Relaxed crystal structures

Sr2Pd6Si (Fm-3m), relaxed in r2SCAN:
{"group": "Fm-3m", "cell": {"a": 8.739}, "sites": [["Sr", "8c", 0.25, 0.25, 0.25], ["Pd", "24e", 0.27, 0, 0], ["Si", "4a", 0, 0, 0]]}

Ba2Pd6Si (Fm-3m), relaxed in r2SCAN:
{"group": "Fm-3m", "cell": {"a": 8.927}, "sites": [["Ba", "8c", 0.25, 0.25, 0.25], ["Pd", "24e", 0.2715, 0, 0], ["Si", "4a", 0, 0, 0]]}

Na2Pd6SiH (Fm-3m), relaxed in r2SCAN:
{"group": "Fm-3m", "cell": {"a": 8.512}, "sites": [["Na", "8c", 0.25, 0.25, 0.25], ["Pd", "24e", 0.266, 0, 0], ["Si", "4a", 0, 0, 0], ["H", "4b", 0.5, 0.5, 0.5]]}

NaSrPd6Si (F-43m), relaxed in r2SCAN:
{"group": "F-43m", "cell": {"a": 8.588}, "sites": [["Na", "4c", 0.25, 0.25, 0.25], ["Sr", "4d", 0.75, 0.75, 0.75], ["Pd", "24f", 0.2687, 0, 0], ["Si", "4a", 0, 0, 0]]}

Na2Pd6Si (Fm-3m), relaxed in r2SCAN:
{"group": "Fm-3m", "cell": {"a": 8.442}, "sites": [["Na", "8c", 0.25, 0.25, 0.25], ["Pd", "24e", 0.2682, 0, 0], ["Si", "4a", 0, 0, 0]]}

Mg3Pd13Si2 (P4/mmm), relaxed in r2SCAN:
{"group": "P4/mmm", "cell": {"a": 3.94, "c": 17.696}, "sites": [["Pd", "2f", 0, 0.5, 0], ["Mg", "2h", 0.5, 0.5, 0.1134], ["Pd", "2g", 0, 0, 0.1111], ["Pd", "4i", 0, 0.5, 0.2259], ["Si", "2g", 0, 0, 0.3058], ["Pd", "4i", 0, 0.5, 0.386], ["Mg", "1d", 0.5, 0.5, 0.5], ["Pd", "1b", 0, 0, 0.5]]}

Mg3Pd13Si2 (P4/mmm), relaxed in PBEsol:
{"group": "P4/mmm", "cell": {"a": 3.917, "c": 17.591}, "sites": [["Pd", "2f", 0, 0.5, 0], ["Mg", "2h", 0.5, 0.5, 0.1129], ["Pd", "2g", 0, 0, 0.1106], ["Pd", "4i", 0, 0.5, 0.2254], ["Si", "2g", 0, 0, 0.3057], ["Pd", "4i", 0, 0.5, 0.386], ["Mg", "1d", 0.5, 0.5, 0.5], ["Pd", "1b", 0, 0, 0.5]]}

Ca2MgPd13Si2 (P4/mmm), relaxed in r2SCAN:
{"group": "P4/mmm", "cell": {"a": 3.994, "c": 18.118}, "sites": [["Pd", "2f", 0, 0.5, 0], ["Ca", "2h", 0.5, 0.5, 0.1171], ["Pd", "2g", 0, 0, 0.1159], ["Pd", "4i", 0, 0.5, 0.237], ["Si", "2g", 0, 0, 0.3131], ["Pd", "4i", 0, 0.5, 0.3914], ["Mg", "1d", 0.5, 0.5, 0.5], ["Pd", "1b", 0, 0, 0.5]]}

Na3Pd13Si2 (P4/mmm), relaxed in r2SCAN:
{"group": "P4/mmm", "cell": {"a": 3.965, "c": 17.914}, "sites": [["Pd", "2f", 0, 0.5, 0], ["Na", "2h", 0.5, 0.5, 0.1134], ["Pd", "2g", 0, 0, 0.1108], ["Pd", "4i", 0, 0.5, 0.228], ["Si", "2g", 0, 0, 0.3063], ["Pd", "4i", 0, 0.5, 0.3843], ["Na", "1d", 0.5, 0.5, 0.5], ["Pd", "1b", 0, 0, 0.5]]}

LiCaMgPd13Si2 (P4mm), relaxed in r2SCAN:
{"group": "P4mm", "cell": {"a": 3.954, "c": 17.83}, "sites": [["Pd", "2c", 0.5, 0, 0], ["Ca", "1b", 0.5, 0.5, 0.1214], ["Pd", "1a", 0, 0, 0.1204], ["Pd", "2c", 0.5, 0, 0.2443], ["Si", "1a", 0, 0, 0.3229], ["Pd", "2c", 0.5, 0, 0.4028], ["Mg", "1b", 0.5, 0.5, 0.5147], ["Pd", "1a", 0, 0, 0.5152], ["Pd", "2c", 0.5, 0, 0.6274], ["Si", "1a", 0, 0, 0.7068], ["Pd", "2c", 0.5, 0, 0.7857], ["Li", "1b", 0.5, 0.5, 0.8937], ["Pd", "1a", 0, 0, 0.895]]}

Ca2MgPd13Si2 (R3m), relaxed in r2SCAN:
{"group": "R3m", "cell": {"a": 5.928, "c": 29.543}, "sites": [["Si", "3a", 0, 0, 0], ["Si", "3a", 0, 0, 0.4992], ["Pd", "9b", 0.8254, 0.1746, 0.0482], ["Pd", "9b", 0.1736, 0.8264, 0.9508], ["Pd", "9b", 0.8191, 0.1809, 0.5414], ["Pd", "9b", 0.1808, 0.8192, 0.4575], ["Ca", "3a", 0, 0, 0.3736], ["Ca", "3a", 0, 0, 0.6257], ["Mg", "3a", 0, 0, 0.8735], ["Pd", "3a", 0, 0, 0.1245]]}

Ca2MgPd13Si2 (P4mm), relaxed in r2SCAN:
{"group": "P4mm", "cell": {"a": 3.985, "c": 18.215}, "sites": [["Pd", "2c", 0.5, 0, 0], ["Ca", "1b", 0.5, 0.5, 0.1183], ["Pd", "1a", 0, 0, 0.1176], ["Pd", "2c", 0.5, 0, 0.2374], ["Si", "1a", 0, 0, 0.3141], ["Pd", "2c", 0.5, 0, 0.3913], ["Ca", "1b", 0.5, 0.5, 0.5109], ["Pd", "1a", 0, 0, 0.5108], ["Pd", "2c", 0.5, 0, 0.6308], ["Si", "1a", 0, 0, 0.7077], ["Pd", "2c", 0.5, 0, 0.7851], ["Mg", "1b", 0.5, 0.5, 0.8923], ["Pd", "1a", 0, 0, 0.895]]}

Ca2MgPd13Si2 (I4mm), relaxed in r2SCAN:
{"group": "I4mm", "cell": {"a": 3.991, "c": 36.309}, "sites": [["Pd", "4b", 0, 0.5, 0], ["Ca", "2a", 0, 0, 0.5593], ["Pd", "2a", 0, 0, 0.0573], ["Pd", "4b", 0, 0.5, 0.118], ["Si", "2a", 0, 0, 0.1567], ["Pd", "4b", 0, 0.5, 0.1952], ["Ca", "2a", 0, 0, 0.7552], ["Pd", "2a", 0, 0, 0.2552], ["Pd", "4b", 0, 0.5, 0.3153], ["Si", "2a", 0, 0, 0.3538], ["Pd", "4b", 0, 0.5, 0.3926], ["Mg", "2a", 0, 0, 0.9454], ["Pd", "2a", 0, 0, 0.4476]]}
